Relaxed crystal structures

SmS (Fm-3m), relaxed in PBE:
{"group": "Fm-3m", "cell": {"a": 5.666}, "sites": [["Sm", "4a", 0, 0, 0], ["S", "4b", 0.5, 0.5, 0.5]]}

TbP (Fm-3m), relaxed in PBE:
{"group": "Fm-3m", "cell": {"a": 5.696}, "sites": [["Tb", "4a", 0, 0, 0], ["P", "4b", 0.5, 0.5, 0.5]]}
